Relaxed structures from a DFT study of the aqueous cleavage of the B-O bond of B(OH)2-OSi(OH)3 (a cluster model of borosilicate glass) by water; 3 further explicit waters

They can include metastable forms and fragments. Learned potentials proposed many of the starting structures.

The reactants' complex (1 B, 13 H, 10 O and 1 Si atoms, singlet), relaxed in B3LYP-D4 in a continuum of water:
25
pbc="F F F"
O -2.817 -0.363 1.004
Si -1.605 0.1 0.018
O -1.072 1.568 0.489
O -2.232 0.065 -1.482
O -0.343 -0.948 0.058
B 0.742 -1.352 0.783
O 0.776 -1.466 2.14
O 1.868 -1.671 0.047
O -1.592 -0.851 3.414
O 1.273 2.391 -0.525
O -0.374 0.337 -3.407
O 2.012 0.198 -2.014
H -1.921 -1.583 3.96
H 1.935 2.534 0.168
H -1.587 0.182 -2.231
H 1.623 1.641 -1.065
H 2.624 -1.947 0.587
H -1.525 -0.093 4.018
H 2.066 -0.535 -1.359
H -0.065 -1.244 2.604
H -0.2 1.89 0.13
H 0.502 0.281 -2.956
H -2.544 -0.532 1.936
H 2.848 0.181 -2.505
H -0.392 1.218 -3.811

The products' complex (1 B, 13 H, 10 O and 1 Si atoms, singlet), relaxed in B3LYP-D4 in a continuum of water:
25
pbc="F F F"
O -0.173 2.183 0.394
Si -1.58 1.33 0.486
O -2.776 2.443 0.477
O -1.716 0.431 1.834
O -1.544 0.405 -0.86
B 1.801 0.525 -2.041
O 2.017 1.047 -0.785
O 0.569 0.349 -2.606
O -1.549 -2.213 -0.506
O 2.931 0.162 -2.736
O 2.374 -1.027 1.107
O -0.138 -1.754 1.809
H 0.017 2.868 1.052
H -3.687 2.159 0.643
H -1.138 -0.374 1.915
H 2.729 -0.243 -3.592
H -0.195 0.479 -1.996
H -1.623 -0.59 -0.758
H -2.417 -2.597 -0.305
H 1.227 1.459 -0.363
H -0.098 -2.345 2.576
H 2.318 -0.286 0.465
H 2.902 -0.683 1.843
H 0.802 -1.506 1.596
H -1.055 -2.224 0.349

An intermediate (1 B, 13 H, 10 O and 1 Si atoms, singlet), relaxed in B3LYP-D4 in a continuum of water:
25
pbc="F F F"
O -0.945 -1.73 1.147
Si -1.568 -0.984 -0.19
O -3.189 -1.228 -0.102
O -1.042 -1.664 -1.577
O -1.194 0.566 -0.065
B -0.181 1.582 0.023
O -0.721 2.732 0.697
O 0.409 1.829 -1.285
O 2.417 -0.888 -0.119
O 0.084 -0.101 3.104
O 1.174 -0.421 -2.498
O 1.013 1.059 0.938
H -1.083 -2.681 1.266
H -3.729 -1.004 -0.874
H -0.228 -1.284 -1.995
H -0.084 3.457 0.747
H 1.035 2.567 -1.276
H 2.098 -0.871 -1.052
H 2.102 -1.731 0.242
H 0.687 0.718 1.829
H -0.615 0.389 3.564
H 0.941 0.497 -2.185
H 1.442 -0.35 -3.426
H -0.385 -0.772 2.556
H 1.563 0.312 0.531

An intermediate (1 B, 13 H, 10 O and 1 Si atoms, singlet), relaxed in B3LYP-D4 in a continuum of water:
25
pbc="F F F"
O 3.519 -0.525 0.681
Si 1.98 -0.06 0.361
O 2.03 0.589 -1.168
O 1.58 1.077 1.464
O 0.977 -1.297 0.284
B -0.404 -1.788 0.367
O -0.43 -3.188 0.755
O -1.25 -1.032 1.303
O -0.379 0.393 -2.289
O -1.668 2.377 -1.236
O -1.085 1.605 1.288
O -0.984 -1.593 -1.016
H 3.73 -0.838 1.573
H 2.555 1.391 -1.314
H 0.639 1.382 1.473
H 0.222 -3.695 0.252
H -1.084 -1.317 2.212
H -0.915 1.182 -1.927
H 0.565 0.549 -2.002
H -1.543 2.164 -0.274
H -2.625 2.342 -1.39
H -1.55 1.985 2.049
H -1.253 0.616 1.32
H -1.928 -1.807 -1.05
H -0.699 -0.512 -1.715

An intermediate (1 B, 13 H, 10 O and 1 Si atoms, singlet), relaxed in B3LYP-D4 in a continuum of water:
25
pbc="F F F"
O 2.288 1.91 -1.124
Si 0.873 1.659 -0.356
O 1.299 1.48 1.195
O -0.215 2.832 -0.641
O 0.135 0.257 -0.917
B -1.476 -0.007 -1.177
O -1.561 -1.113 -2.071
O -1.961 -0.216 0.171
O 1.374 -1.907 -0.601
O 1.174 -2.284 2.051
O -0.483 -0.122 2.397
O -1.999 1.203 -1.759
H 2.274 2.203 -2.048
H 0.67 0.968 1.77
H -1.027 2.484 -1.094
H 0.666 -0.641 -0.809
H -2.921 -0.337 0.192
H 2.307 -1.832 -0.859
H -1.355 -1.95 -1.631
H 1.375 -2.083 0.382
H 2.001 -2.115 2.528
H -0.991 0.107 3.19
H -1.134 -0.178 1.645
H -1.896 1.211 -2.722
H 0.582 -1.53 2.288
